Relaxed structures: Fm-3m BaSe(100) on P63/mmc MoSe2(0001)

5 cells of BaSe(100) on 12 of MoSe2(0001), with [001] along [11-20]; the film is strained by +4.1% and +0.2% in the plane and −0.5% along its normal. The learned potential PET-MAD placed the film on the substrate, for up to three pairs of terminations. DFT then relaxed up to 6 Å on each side of the interface, with the rest of the substrate held and the rest of the film rigid, and the same atoms of each slab alone.

The interface (30 Ba, 48 Mo and 126 Se atoms), relaxed in r2SCAN+rVV10:
204
Lattice="6.6199 0 0 -3.31 17.1991 0 0 0 56" pbc="T T F"
Se 1.66 0.955 6.591
Se 4.97 0.955 6.591
Se 0.005 3.822 6.591
Se 3.315 3.822 6.591
Se 1.66 6.688 6.591
Se 4.97 6.688 6.591
Se 0.005 9.555 6.591
Se 3.315 9.555 6.591
Se -1.65 12.421 6.591
Se 1.66 12.421 6.591
Se 0.005 15.288 6.591
Se 3.315 15.288 6.591
Mo 0.003 1.91 8.245
Mo 3.313 1.91 8.245
Mo 1.658 4.777 8.245
Mo 4.968 4.777 8.245
Mo 0.003 7.643 8.245
Mo 3.313 7.643 8.245
Mo -1.652 10.51 8.245
Mo 1.658 10.51 8.245
Mo 0.003 13.376 8.245
Mo 3.313 13.376 8.245
Mo -1.652 16.243 8.245
Mo 1.658 16.243 8.245
Se 1.657 0.954 9.894
Se 4.967 0.954 9.894
Se 0.002 3.82 9.894
Se 3.312 3.82 9.894
Se 1.657 6.687 9.894
Se 4.967 6.687 9.894
Se 0.002 9.553 9.894
Se 3.312 9.553 9.894
Se -1.653 12.42 9.894
Se 1.657 12.42 9.894
Se 0.002 15.286 9.894
Se 3.312 15.286 9.894
Se 0 1.911 13.179
Se 3.31 1.911 13.179
Se 1.655 4.777 13.179
Se 4.965 4.777 13.179
Se 0 7.644 13.179
Se 3.31 7.644 13.179
Se -1.655 10.511 13.179
Se 1.655 10.511 13.179
Se 0 13.377 13.179
Se 3.31 13.377 13.179
Se -1.655 16.244 13.179
Se 1.655 16.244 13.179
Mo 1.655 0.956 14.838
Mo 4.965 0.956 14.838
Mo 0 3.822 14.838
Mo 3.31 3.822 14.838
Mo 1.655 6.689 14.838
Mo 4.965 6.689 14.838
Mo 0 9.555 14.838
Mo 3.31 9.555 14.838
Mo -1.655 12.422 14.838
Mo 1.655 12.422 14.838
Mo 0 15.288 14.838
Mo 3.31 15.288 14.838
Se 0 1.911 16.498
Se 3.31 1.911 16.498
Se 1.655 4.777 16.498
Se 4.965 4.777 16.498
Se 0 7.644 16.498
Se 3.31 7.644 16.498
Se -1.655 10.511 16.498
Se 1.655 10.511 16.498
Se 0 13.377 16.498
Se 3.31 13.377 16.498
Se -1.655 16.244 16.498
Se 1.655 16.244 16.498
Se 1.655 0.956 19.742
Se 4.965 0.956 19.742
Se 0 3.822 19.742
Se 3.31 3.822 19.742
Se 1.655 6.689 19.742
Se 4.965 6.689 19.742
Se 0 9.555 19.742
Se 3.31 9.555 19.742
Se -1.655 12.422 19.742
Se 1.655 12.422 19.742
Se 0 15.288 19.742
Se 3.31 15.288 19.742
Mo 0 1.911 21.401
Mo 3.31 1.911 21.401
Mo 1.655 4.777 21.401
Mo 4.965 4.777 21.401
Mo 0 7.644 21.401
Mo 3.31 7.644 21.401
Mo -1.655 10.511 21.401
Mo 1.655 10.511 21.401
Mo 0 13.377 21.401
Mo 3.31 13.377 21.401
Mo -1.655 16.244 21.401
Mo 1.655 16.244 21.401
Se 1.655 0.956 23.061
Se 4.965 0.956 23.061
Se 0 3.822 23.061
Se 3.31 3.822 23.061
Se 1.655 6.689 23.061
Se 4.965 6.689 23.061
Se 0 9.555 23.061
Se 3.31 9.555 23.061
Se -1.655 12.422 23.061
Se 1.655 12.422 23.061
Se 0 15.288 23.061
Se 3.31 15.288 23.061
Se -0.004 1.925 26.308
Se 3.316 1.925 26.308
Se 1.656 4.783 26.345
Se -1.654 10.479 26.315
Se 1.656 10.493 26.338
Se 0.009 13.361 26.284
Se 3.303 13.361 26.284
Se -1.654 16.242 26.262
Se 1.656 16.256 26.29
Se 4.966 4.785 26.35
Se 0.005 7.63 26.358
Se 3.307 7.63 26.357
Mo 1.656 0.941 27.936
Mo -1.654 12.416 27.931
Mo -0.011 15.282 27.926
Mo 3.323 15.282 27.925
Mo 4.966 0.961 27.965
Mo 0.007 3.813 27.993
Mo 3.305 3.813 27.993
Mo 1.656 6.678 28.023
Mo 4.966 6.69 28.013
Mo -0.006 9.551 27.996
Mo 3.318 9.551 27.996
Mo 1.656 12.427 27.968
Se 0.016 1.882 29.627
Se 3.296 1.882 29.627
Se -1.654 10.538 29.631
Se 1.656 10.532 29.636
Se -0.013 13.387 29.602
Se 3.325 13.387 29.602
Se -1.654 16.23 29.579
Se 1.656 16.225 29.58
Se 1.656 4.753 29.665
Se 4.966 4.758 29.653
Se 0.003 7.649 29.678
Se 3.309 7.649 29.679
Ba 1.667 2.706 32.973
Se 4.977 2.706 33
Se 1.667 6.151 33.027
Ba 4.978 6.158 32.977
Se -1.642 9.548 33.033
Ba 1.668 9.547 33.025
Ba -1.643 13.002 32.969
Se 1.667 13.005 33.014
Se -1.642 16.468 33.048
Ba 1.668 16.464 33.061
Se 1.667 2.697 36.236
Ba 4.977 2.711 36.246
Se 4.978 6.136 36.242
Se -1.643 13.014 36.233
Ba 1.667 13.009 36.25
Ba 1.668 6.13 36.256
Ba -1.642 9.574 36.264
Se 1.668 9.576 36.261
Ba -1.642 16.456 36.273
Se 1.668 16.458 36.277
Ba 1.667 2.697 39.546
Se 4.977 2.697 39.546
Se 1.667 6.137 39.546
Ba 4.977 6.137 39.546
Se -1.642 9.577 39.546
Ba 1.667 9.577 39.546
Ba -1.642 13.017 39.546
Se 1.667 13.017 39.546
Se -1.642 16.457 39.546
Ba 1.667 16.457 39.546
Se 1.667 2.697 42.835
Ba 4.977 2.697 42.835
Ba 1.667 6.137 42.835
Se 4.977 6.137 42.835
Ba -1.642 9.577 42.835
Se 1.667 9.577 42.835
Se -1.642 13.017 42.835
Ba 1.667 13.017 42.835
Ba -1.642 16.457 42.835
Se 1.667 16.457 42.835
Ba 1.67 2.702 46.135
Se 4.979 2.696 46.128
Se 1.669 6.136 46.128
Ba 4.98 6.142 46.135
Se -1.641 9.576 46.128
Ba 1.67 9.582 46.135
Ba -1.64 13.021 46.135
Se 1.669 13.016 46.128
Se -1.641 16.456 46.128
Ba 1.67 16.461 46.135
Ba 4.979 2.698 49.337
Ba 1.669 6.138 49.337
Ba -1.641 9.578 49.337
Ba 1.669 13.017 49.337
Ba -1.641 16.457 49.337
Se 1.669 2.697 49.364
Se 4.979 6.136 49.364
Se 1.669 9.576 49.364
Se -1.641 13.016 49.364
Se 1.669 16.456 49.364

The strained slab of Fm-3m BaSe(100) alone (30 Ba and 30 Se atoms), relaxed in r2SCAN+rVV10:
60
Lattice="6.6199 0 0 -3.31 17.1991 0 0 0 30.24" pbc="T T F"
Se 4.981 2.699 6.945
Se 1.669 6.141 6.944
Se -1.64 9.583 6.946
Se 1.672 13.019 6.946
Se -1.641 16.462 6.944
Ba 1.668 2.698 6.972
Ba 4.981 6.142 6.973
Ba 1.67 9.583 6.976
Ba -1.643 13.016 6.974
Ba 1.671 16.461 6.974
Se 1.67 2.704 10.183
Ba 4.981 2.701 10.176
Ba 1.67 6.134 10.175
Se 4.979 6.141 10.184
Ba -1.641 9.58 10.178
Se 1.669 9.582 10.185
Se -1.641 13.024 10.184
Ba 1.67 13.021 10.176
Ba -1.641 16.455 10.175
Se 1.67 16.46 10.184
Ba 1.669 2.7 13.479
Se 4.979 2.7 13.479
Se 1.669 6.14 13.479
Ba 4.979 6.14 13.479
Se -1.641 9.58 13.479
Ba 1.669 9.58 13.479
Ba -1.641 13.02 13.479
Se 1.669 13.02 13.479
Se -1.641 16.459 13.479
Ba 1.669 16.459 13.479
Se 1.669 2.7 16.767
Ba 4.979 2.7 16.767
Ba 1.669 6.14 16.767
Se 4.979 6.14 16.767
Ba -1.641 9.58 16.767
Se 1.669 9.58 16.767
Se -1.641 13.02 16.767
Ba 1.669 13.02 16.767
Ba -1.641 16.459 16.767
Se 1.669 16.459 16.767
Ba 1.671 2.705 20.068
Se 4.98 2.699 20.061
Se 1.67 6.139 20.061
Ba 4.981 6.145 20.068
Se -1.64 9.579 20.061
Ba 1.671 9.585 20.068
Ba -1.639 13.024 20.068
Se 1.67 13.019 20.061
Se -1.64 16.458 20.061
Ba 1.671 16.464 20.068
Se 1.67 2.699 23.296
Ba 4.98 2.701 23.27
Ba 1.67 6.141 23.27
Se 4.98 6.139 23.296
Ba -1.64 9.58 23.27
Se 1.67 9.579 23.296
Se -1.64 13.019 23.296
Ba 1.67 13.02 23.27
Ba -1.64 16.46 23.27
Se 1.67 16.459 23.296
